Cs4Au2SbP (Amm2)

This crystal was built from Cs2AuSb (Cmcm; itself a constructed crystal) by replacing 50% of the Sb by P in an ordered pattern.

Structure relaxed by r2SCAN in our DFT code. Also run on that structure: the hybrid HSE06 (VASP) and the hybrid DD-r2SCANH+SOC (our DFT code). Relaxed separately: PBEsol (our DFT code).

Computing times, on virtual CPUs of a shared AMD EPYC server
Method | k-points | One run
r2SCAN (our DFT code) | 4×4×4 | 65 s on 1 CPU
PBEsol (our DFT code) | 4×4×4 | 34 s on 1 CPU
LAK (VASP) | 4×4×4 | not given
rMS-RPBEl (VASP) | 4×4×4 | not given
HSE06 (VASP) | 2×2×2 | not given
DD-r2SCANH+SOC (our DFT code) | 2×2×2 | 3.1 min on 2 CPUs
One run is the wall time to compute the 8-atom cell from scratch, at fixed geometry with those k-points, plus any analysis of its bands, orbitals and charges, which differs between methods. One run of DD-r2SCANH+SOC (our DFT code) leaves out the run for its permittivity.

The formation energy's elemental references include orthorhombic P. DD-r2SCANH is a dielectric-dependent global hybrid on r2SCAN, whose share of exact exchange is 1/ε∞. By the cell's electronic permittivity in r2SCAN, 1/ε∞ is 15.9%.

data_Cs4Au2SbP
_symmetry_space_group_name_H-M 'Amm2'
_symmetry_Int_Tables_number 38
_cell_length_a 7.038
_cell_length_b 11.376
_cell_length_c 7.783
_cell_angle_alpha 90
_cell_angle_beta 90
_cell_angle_gamma 90
loop_
_atom_site_label
_atom_site_fract_x
_atom_site_fract_y
_atom_site_fract_z
P1 0.5 0 0.2417
Sb1 0 0 0.7754
Cs1 0.5 0.3283 0.1532
Cs2 0 0.1641 0.3243
Au1 0.2748 0 0.0139

Band gap (eV): r2SCAN gives 1.19, HSE06 gives 1.58, PBEsol gives 0.86, DD-r2SCANH+SOC gives 1.86
Formation energy (eV/atom): r2SCAN gives −0.613, PBEsol gives −0.484
Volume per atom (Å³): r2SCAN gives 38.95, PBEsol gives 36.97
Mean static permittivity: r2SCAN gives 12.9
Bulk modulus (GPa): PBEsol gives 17
Harmonic-mean electron mass (m_e): r2SCAN gives 0.474, PBEsol gives 0.442
Harmonic-mean hole mass (m_e): r2SCAN gives 1.03, PBEsol gives 0.85
Mean electronic permittivity: r2SCAN gives 6.27
Shear modulus (GPa): PBEsol gives 5

In r2SCAN the gap is indirect. rMS-RPBEl in the program VASP disagrees on the volume per atom, giving 42.54 Å³.

At 0 K, r2SCAN finds no imaginary vibration at the zone centre.